Relaxed point defects in Ca2HfSc3O8 (Pmn21)

Each is one defect in a periodic cell, named by the atoms that it adds and removes. Nearby atoms may have rearranged, and its site needn't be the most stable one. Unless it was free, the lattice is the bulk crystal's, which may come from another functional.

One O vacancy (Ca16Hf8O63Sc24), relaxed in r2SCAN:
111
Lattice="-6.269 0 -9.5136 0 0 19.0271 12.5379 11.1646 9.5136" pbc="T T T"
Ca -4.654 1.106 -7.161
O -2.971 1.867 -5.526
O -1.504 3.645 -3.978
O -3.099 0.849 -2.698
Ca 0 4.51 -2.243
O 1.598 6.465 -2.007
O -1.595 3.042 -1.171
Hf -3.128 1.622 -0.776
Sc 0 1.607 -0.754
Hf 3.143 7.11 -0.672
O -4.673 0.38 -0.196
O -1.594 0.39 -0.155
O 0 5.202 0.137
Sc 4.704 9.628 0.689
Sc -1.546 4 0.82
Sc 1.546 4 0.82
O 4.66 7.527 0.79
O -3.149 2.536 1.155
O 0 2.569 1.222
O 6.269 10.308 2.028
Ca -4.714 1.093 2.338
Ca -1.615 1.106 2.352
Ca 3.132 6.661 2.481
O 1.56 4.907 2.689
O 4.739 8.146 3.575
O -3.298 1.867 3.988
Hf 0 3.847 3.951
Sc 2.97 3.934 3.986
Hf 6.269 9.597 3.986
O 7.826 10.817 4.542
O 3.157 5.956 4.9
O 6.269 5.964 4.933
Sc -1.532 1.622 5.377
Sc 1.532 1.622 5.377
Sc 4.672 7.183 5.509
O -1.598 3.679 5.566
O 1.598 3.679 5.566
O 6.269 8.678 5.886
O -3.17 0.849 6.816
O 0 0.832 6.768
Ca 0 4.504 7.117
Ca 3.149 4.506 7.079
Ca 7.829 10.118 7.079
O 1.61 6.449 7.498
O 4.671 6.465 7.507
O -1.598 3.04 8.332
O 1.598 3.04 8.332
Hf -3.141 1.622 8.738
Sc 0 1.603 8.708
O 6.269 9.234 8.725
O 9.403 9.191 8.709
Hf 3.126 7.11 8.842
Sc 6.269 7.147 8.841
O -1.596 0.38 9.318
O -4.675 0.39 9.358
O 0 5.224 9.692
O 3.123 5.226 9.69
Sc 4.7 9.622 10.185
Sc 7.838 9.622 10.185
Sc -1.543 3.995 10.269
Sc 1.543 3.995 10.269
O 4.667 7.534 10.284
O 7.871 7.534 10.284
O -3.12 2.536 10.669
O 0 2.53 10.652
O 6.269 10.306 11.549
O 9.376 10.296 11.521
Ca -1.555 1.093 11.851
Ca 6.269 6.636 11.908
Ca 3.137 6.661 11.995
O 4.709 4.907 12.203
O 1.51 4.678 12.27
O 4.729 8.123 13.09
O 7.809 8.123 13.09
O 0 1.972 13.501
Sc 3.299 3.934 13.499
Hf 6.269 9.537 13.509
Sc 9.399 9.571 13.502
Hf 0 4.054 13.625
O 7.79 10.754 14.126
O 10.981 10.817 14.055
O 3.112 5.956 14.413
O 6.269 5.892 14.478
Sc -1.582 1.552 14.971
Sc 1.582 1.552 14.971
O 1.504 3.645 15.049
Sc 4.696 7.113 15
Sc 7.841 7.113 15
O 6.269 8.611 15.406
O 9.409 8.629 15.415
O 0 0.85 16.302
Ca 3.12 4.506 16.592
Ca 7.826 10.051 16.598
Ca 10.978 10.118 16.593
O 4.659 6.449 17.012
O 1.595 3.042 17.856
O 6.269 9.231 18.242
O 9.404 9.191 18.222
Sc 6.269 7.141 18.334
O 3.146 5.226 19.203
Sc 7.833 9.628 19.717
O 7.878 7.527 19.817
O 9.431 10.296 21.035
Ca 6.269 6.679 21.383
O 4.759 4.678 21.784
O 7.799 8.146 22.602
Sc 9.408 9.571 23.016
O 11.017 10.754 23.639
Sc 7.866 7.183 24.536
O 9.398 8.629 24.929
Ca 10.981 10.051 26.111
